Computed properties of Ra4TeSH4 (Cmmm)

This crystal was built from Ra2TeH2 (I4/mmm; itself a constructed crystal) by replacing 50% of the Te by S in an ordered pattern.

Method
VASP relaxed the cell in r2SCAN, with PBE PAW potentials (H, S, Te, Ra_sv), a 520 eV cutoff, Gaussian smearing of 0.02 eV. A copy was also relaxed with the hybrid HSE06 (VASP).

Computing times, on virtual CPUs of a shared Intel Xeon server
Method | k-points | One run
r2SCAN (VASP) | 4×4×4 | 4.2 min on 2 CPUs
MS2 (VASP) | 4×4×4 | 4.5 min on 2 CPUs
HSE06 (VASP) | 2×2×2 | 7.5 min on 2 CPUs
r2SCAN0 (VASP) | 3×3×3 | 4.4 min on 16 CPUs
One run is the wall time to compute the 10-atom cell from scratch, at fixed geometry with those k-points, plus any analysis of its bands, orbitals and charges, which differs between methods. Semilocal runs correct the energies, forces and stresses of HSE06 (VASP) and r2SCAN0 (VASP) for a coarse k-mesh, and a single run's time leaves them out.

Spin-orbit coupling is left out of the properties listed below, though the crystal holds Ra and Te. The formation energy's elemental references include the S8 molecule. The HSE06 k-mesh is coarse, which can put its gap about 0.1 eV off.

Structure
The crystal is orthorhombic (Cmmm). Its primitive cell in JSON:
{"lattice_angstrom": [[-4.3862, 4.3862, 0.0], [-4.3798, -4.3798, 0.0], [2.1899, 2.1899, 7.1919]], "species": ["H", "H", "H", "H", "S", "Te", "Ra", "Ra", "Ra", "Ra"], "fractional": [[0.7507, 0.5, 0.5], [0.2493, 0.0, 0.5], [0.7507, 0.0, 0.5], [0.2493, 0.5, 0.5], [0.0, 0.0, 0.0], [0.5, 0.5, 0.0], [0.0, 0.3648, 0.7296], [0.5, 0.8643, 0.7286], [0.5, 0.1357, 0.2714], [0.0, 0.6352, 0.2704]]}

Properties
Property | r2SCAN | HSE06
Band gap (eV) | 2.38 | 2.81
Formation energy (eV/atom) | −1.121 | −1.026
Volume per atom (Å³) | 27.63 | 27.34
Bulk modulus (GPa) | 32 | 31

In r2SCAN the gap is nearly direct in this ordered cell; the valence edge is mainly S p and Te p; the conduction edge is mainly Ra d. r2SCAN0 typically makes a semiconductor's gap 0.7 eV too wide. The hybrid r2SCAN0 in the program VASP disagrees on the band gap, giving 3.78 eV.

Stability
At 0 K, PBEsol in the program VASP finds no imaginary vibration at the zone centre, though the machine-learned potential PET-MAD-S 1.6 finds it unstable, with imaginary vibration at the zone centre (down to 35i cm⁻¹). Its r2SCAN energy of mixing from Ra2TeH2 and Ra2SH2 in the I4/mmm structure is +25 meV/atom.